Relaxed structures: Cmcm NbB(001) on P63/mmc Al5C3N(0001)

4 cells of NbB(001) on 6 of Al5C3N(0001), with [100] along [11-20]; the film is strained by +0.9% and −1.1% in the plane and +0.0% along its normal. The learned potential PET-MAD placed the film on the substrate, for up to three pairs of terminations. DFT then relaxed up to 6 Å on each side of the interface, with the rest of the substrate held and the rest of the film rigid, and the same atoms of each slab alone.

The interface (60 Al, 32 B, 36 C, 12 N and 32 Nb atoms), relaxed in r2SCAN+rVV10:
172
Lattice="3.3223 0 0 0 17.263 0 0 0 46.08" pbc="T T F"
N 1.663 2.874 7.037
N 0.002 5.751 7.037
N 1.663 8.628 7.037
N 0.002 11.505 7.037
N 1.663 14.383 7.037
N 0.002 17.26 7.037
Al 1.663 0.956 7.176
Al 0.002 3.833 7.176
Al 1.663 6.71 7.176
Al 0.002 9.587 7.176
Al 1.663 12.464 7.176
Al 0.002 15.342 7.176
Al 1.662 2.873 9.067
Al 0.001 5.75 9.067
Al 1.662 8.628 9.067
Al 0.001 11.505 9.067
Al 1.662 14.382 9.067
Al 0.001 17.259 9.067
C 1.663 0.955 9.387
C 0.002 3.833 9.387
C 1.663 6.71 9.387
C 0.002 9.587 9.387
C 1.663 12.464 9.387
C 0.002 15.341 9.387
Al 1.661 0.959 11.299
Al 0 3.836 11.299
Al 1.661 6.714 11.299
Al 0 9.591 11.299
Al 1.661 12.468 11.299
Al 0 15.345 11.299
C 0 0 12.289
C 1.661 2.877 12.289
C 0 5.754 12.289
C 1.661 8.632 12.289
C 0 11.509 12.289
C 1.661 14.386 12.289
Al 0 1.918 13.28
Al 1.661 4.795 13.28
Al 0 7.672 13.28
Al 1.661 10.55 13.28
Al 0 13.427 13.28
Al 1.661 16.304 13.28
C 0 1.918 15.196
C 1.661 4.795 15.196
C 0 7.672 15.196
C 1.661 10.55 15.196
C 0 13.427 15.196
C 1.661 16.304 15.196
Al 0 0 15.488
Al 1.661 2.877 15.488
Al 0 5.754 15.488
Al 1.661 8.632 15.488
Al 0 11.509 15.488
Al 1.661 14.386 15.488
N 0 0 17.478
Al 0 1.918 17.478
N 1.661 2.877 17.478
Al 1.661 4.795 17.478
N 0 5.754 17.478
Al 0 7.672 17.478
N 1.661 8.632 17.478
Al 1.661 10.55 17.478
N 0 11.509 17.478
Al 0 13.427 17.478
N 1.661 14.386 17.478
Al 1.661 16.304 17.478
Al 0 0 19.469
Al 1.661 2.877 19.469
Al 0 5.754 19.469
Al 1.661 8.632 19.469
Al 0 11.509 19.469
Al 1.661 14.386 19.469
C 0 1.918 19.76
C 1.661 4.795 19.76
C 0 7.672 19.76
C 1.661 10.55 19.76
C 0 13.427 19.76
C 1.661 16.304 19.76
Al 0.07 1.954 21.675
Al 1.756 4.772 21.684
Al 0.051 7.67 21.664
Al 1.59 10.585 21.675
Al 3.227 13.403 21.684
Al 1.61 16.302 21.664
C 0.058 0.011 22.626
C 1.602 8.643 22.626
C 1.777 2.899 22.71
C 0.107 5.734 22.681
C 3.205 11.53 22.71
C 1.554 14.365 22.681
Al 1.828 0.991 23.587
Al 1.78 6.689 23.648
Al 3.155 9.622 23.587
Al 3.203 15.32 23.648
Al 0.215 3.884 23.781
Al 1.446 12.515 23.781
C 1.967 0.948 25.496
C 1.924 6.794 25.547
C 3.015 9.579 25.496
C 3.058 15.425 25.547
Al 0.31 0.022 25.606
Al 1.35 8.653 25.609
C 0.427 3.89 25.761
C 1.234 12.521 25.761
Al 2.113 2.783 26.04
Al 2.87 11.414 26.041
Al 0.27 5.896 26.097
Al 1.39 14.527 26.097
Nb 2.574 8.069 27.918
Nb 2.409 16.7 27.917
Nb 0.658 3.808 28.036
Nb 1.002 12.44 28.036
B 2.346 2.163 28.206
B 0.803 6.359 28.221
B 2.637 10.794 28.207
B 0.858 14.991 28.221
Nb 0.737 1.312 29.564
Nb 2.444 5.619 29.625
B 0.834 7.445 29.58
Nb 0.924 9.943 29.564
Nb 2.539 14.25 29.625
B 0.826 16.077 29.58
B 2.392 3.126 29.677
B 2.591 11.758 29.677
B 2.438 2.061 31.216
Nb 0.779 3.824 31.217
B 0.817 6.385 31.238
Nb 2.504 8.136 31.178
B 2.545 10.692 31.216
Nb 0.882 12.456 31.217
B 0.843 15.017 31.238
Nb 2.479 16.767 31.178
Nb 0.806 1.319 32.781
B 2.466 3.078 32.796
Nb 2.479 5.641 32.794
B 0.83 7.403 32.781
Nb 0.854 9.951 32.781
B 2.517 11.709 32.796
Nb 2.503 14.273 32.794
B 0.83 16.035 32.781
B 2.492 2.07 34.369
Nb 0.83 3.833 34.369
B 0.83 6.386 34.369
Nb 2.491 8.148 34.369
B 2.492 10.702 34.369
Nb 0.83 12.464 34.369
B 0.83 15.018 34.369
Nb 2.491 16.78 34.369
B 2.491 3.084 35.942
B 0.83 7.4 35.942
B 2.491 11.716 35.942
B 0.83 16.032 35.942
Nb 0.83 1.322 35.963
Nb 2.491 5.638 35.963
Nb 0.83 9.953 35.963
Nb 2.491 14.269 35.963
B 2.491 2.042 37.514
B 0.83 6.358 37.514
B 2.491 10.674 37.514
B 0.83 14.989 37.514
Nb 0.83 3.844 37.578
Nb 2.491 8.16 37.578
Nb 0.83 12.476 37.578
Nb 2.491 16.791 37.578
B 2.492 2.998 39.009
B 0.831 7.313 39.009
B 2.492 11.629 39.009
B 0.831 15.945 39.009
Nb 0.83 1.397 39.091
Nb 2.491 5.712 39.091
Nb 0.83 10.028 39.091
Nb 2.491 14.344 39.091

The strained slab of Cmcm NbB(001) alone (32 B and 32 Nb atoms), relaxed in r2SCAN+rVV10:
64
Lattice="3.3223 0 0 0 17.263 0 0 0 25.6" pbc="T T F"
Nb 0.831 3.77 7.328
Nb 2.492 8.086 7.328
Nb 0.831 12.402 7.328
Nb 2.492 16.718 7.328
B 2.492 2.154 7.387
B 0.831 6.469 7.387
B 2.492 10.785 7.387
B 0.831 15.101 7.387
Nb 0.831 1.308 8.799
Nb 2.492 5.624 8.799
Nb 0.831 9.94 8.799
Nb 2.492 14.255 8.799
B 2.492 3.116 8.88
B 0.831 7.432 8.88
B 2.492 11.748 8.88
B 0.831 16.063 8.88
B 2.492 2.065 10.438
Nb 0.831 3.82 10.424
B 0.831 6.381 10.438
Nb 2.492 8.136 10.424
B 2.492 10.697 10.438
Nb 0.831 12.452 10.424
B 0.831 15.012 10.438
Nb 2.492 16.767 10.424
Nb 0.831 1.329 12.004
B 2.492 3.085 12.019
Nb 2.492 5.645 12.004
B 0.831 7.401 12.019
Nb 0.831 9.96 12.004
B 2.492 11.717 12.019
Nb 2.492 14.276 12.004
B 0.831 16.032 12.019
B 2.492 2.076 13.59
Nb 0.831 3.839 13.59
B 0.831 6.392 13.59
Nb 2.492 8.154 13.59
B 2.492 10.708 13.59
Nb 0.831 12.47 13.59
B 0.831 15.024 13.59
Nb 2.492 16.786 13.59
Nb 0.831 1.328 15.183
B 2.491 3.09 15.163
Nb 2.492 5.644 15.183
B 0.83 7.406 15.163
Nb 0.831 9.959 15.183
B 2.491 11.722 15.163
Nb 2.492 14.275 15.183
B 0.83 16.038 15.163
B 2.492 2.048 16.734
B 0.831 6.364 16.734
B 2.492 10.68 16.734
B 0.831 14.995 16.734
Nb 0.831 3.85 16.799
Nb 2.492 8.166 16.799
Nb 0.831 12.482 16.799
Nb 2.492 16.797 16.799
B 2.493 3.003 18.23
B 0.832 7.319 18.23
B 2.493 11.635 18.23
B 0.832 15.951 18.23
Nb 0.83 1.402 18.311
Nb 2.491 5.718 18.311
Nb 0.83 10.034 18.311
Nb 2.491 14.35 18.311

The interface (60 Al, 32 B, 36 C, 12 N and 32 Nb atoms), relaxed in r2SCAN+rVV10:
172
Lattice="3.3223 0 0 0 17.263 0 0 0 46.08" pbc="T T F"
Al 3.322 -0.001 6.984
Al 1.661 2.876 6.984
Al 3.322 5.753 6.984
Al 1.661 8.631 6.984
Al 3.322 11.508 6.984
Al 1.661 14.385 6.984
C 3.322 1.917 7.227
C 1.661 4.794 7.227
C 3.322 7.671 7.227
C 1.661 10.549 7.227
C 3.322 13.426 7.227
C 1.661 16.303 7.227
Al 0.003 1.916 9.169
Al 1.665 4.793 9.169
Al 0.003 7.67 9.169
Al 1.665 10.547 9.169
Al 0.003 13.424 9.169
Al 1.665 16.302 9.169
C 1.662 2.875 10.175
C 0.001 5.753 10.175
C 1.662 8.63 10.175
C 0.001 11.507 10.175
C 1.662 14.384 10.175
C 0.001 17.261 10.175
Al 1.661 0.958 11.16
Al 0 3.835 11.16
Al 1.661 6.712 11.16
Al 0 9.589 11.16
Al 1.661 12.466 11.16
Al 0 15.344 11.16
C 1.661 0.959 13.074
C 0 3.836 13.074
C 1.661 6.713 13.074
C 0 9.591 13.074
C 1.661 12.468 13.074
C 0 15.345 13.074
Al 0 0 13.366
Al 1.661 2.877 13.366
Al 0 5.754 13.366
Al 1.661 8.632 13.366
Al 0 11.509 13.366
Al 1.661 14.386 13.366
N 0 0 15.356
Al 1.661 0.959 15.356
N 1.661 2.877 15.356
Al 0 3.836 15.356
N 0 5.754 15.356
Al 1.661 6.713 15.356
N 1.661 8.632 15.356
Al 0 9.591 15.356
N 0 11.509 15.356
Al 1.661 12.468 15.356
N 1.661 14.386 15.356
Al 0 15.345 15.356
Al 0 0 17.346
Al 1.661 2.877 17.346
Al 0 5.754 17.346
Al 1.661 8.632 17.346
Al 0 11.509 17.346
Al 1.661 14.386 17.346
C 1.661 0.959 17.638
C 0 3.836 17.638
C 1.661 6.713 17.638
C 0 9.591 17.638
C 1.661 12.468 17.638
C 0 15.345 17.638
Al 1.661 0.959 19.554
Al 0 3.836 19.554
Al 1.661 6.713 19.554
Al 0 9.591 19.554
Al 1.661 12.468 19.554
Al 0 15.345 19.554
C 0 0 20.546
C 1.661 2.877 20.546
C 0 5.754 20.546
C 1.661 8.632 20.546
C 0 11.509 20.546
C 1.661 14.386 20.546
Al 1.702 4.786 21.541
Al 3.289 7.648 21.505
Al 3.281 13.417 21.542
Al 1.694 16.279 21.504
Al 0.064 1.958 21.583
Al 1.597 10.59 21.583
C 1.801 4.79 23.44
C 3.239 7.654 23.409
C 3.182 13.421 23.441
C 1.744 16.285 23.409
C 0.189 1.941 23.529
C 1.472 10.572 23.53
Al 0.094 0.02 23.669
Al 1.567 8.651 23.67
Al 0.143 5.696 23.791
Al 1.518 14.327 23.791
Al 1.863 2.929 23.887
Al 3.121 11.56 23.888
Al 3.203 7.692 25.431
Al 1.78 16.324 25.43
N 1.53 8.539 25.72
N 0.131 17.171 25.719
N 0.237 5.862 25.797
N 1.425 14.494 25.798
Al 0.32 1.807 25.858
N 1.985 2.909 25.931
Al 1.342 10.438 25.858
N 2.999 11.54 25.931
Al 1.909 4.913 26.113
Al 3.075 13.545 26.112
Nb 2.314 2.72 28.149
Nb 0.852 6.974 28.069
Nb 2.671 11.352 28.149
Nb 0.811 15.605 28.069
B 0.68 1.088 28.248
B 0.983 9.72 28.248
B 2.414 5.28 28.294
B 2.571 13.911 28.294
Nb 2.398 0.231 29.643
Nb 2.587 8.863 29.644
Nb 0.755 4.531 29.709
B 2.464 6.351 29.682
Nb 0.908 13.163 29.709
B 2.521 14.982 29.682
B 0.728 2.04 29.754
B 0.935 10.672 29.754
B 0.777 0.976 31.298
Nb 2.437 2.736 31.306
B 2.464 5.304 31.317
Nb 0.829 7.053 31.268
B 0.886 9.607 31.298
Nb 2.548 11.368 31.306
B 2.521 13.936 31.317
Nb 0.833 15.685 31.268
Nb 2.468 0.239 32.865
B 0.805 1.996 32.883
Nb 0.813 4.561 32.878
B 2.486 6.322 32.871
Nb 2.517 8.87 32.865
B 0.858 10.628 32.883
Nb 0.849 13.193 32.878
B 2.5 14.953 32.871
B 0.832 0.991 34.455
Nb 2.493 2.753 34.455
B 2.493 5.307 34.455
Nb 0.831 7.069 34.455
B 0.832 9.622 34.455
Nb 2.493 11.385 34.455
B 2.493 13.938 34.455
Nb 0.831 15.7 34.455
Nb 2.492 0.242 36.048
B 0.831 2.005 36.028
Nb 0.831 4.558 36.048
B 2.492 6.321 36.028
Nb 2.492 8.874 36.048
B 0.831 10.636 36.028
Nb 0.831 13.19 36.048
B 2.492 14.952 36.028
B 0.832 0.963 37.599
B 2.493 5.279 37.599
B 0.832 9.594 37.599
B 2.493 13.91 37.599
Nb 2.493 2.765 37.664
Nb 0.831 7.08 37.664
Nb 2.493 11.396 37.664
Nb 0.831 15.712 37.664
B 0.832 1.918 39.095
B 2.493 6.234 39.095
B 0.832 10.549 39.095
B 2.493 14.865 39.095
Nb 2.492 0.317 39.176
Nb 0.831 4.633 39.176
Nb 2.492 8.948 39.176
Nb 0.831 13.264 39.176
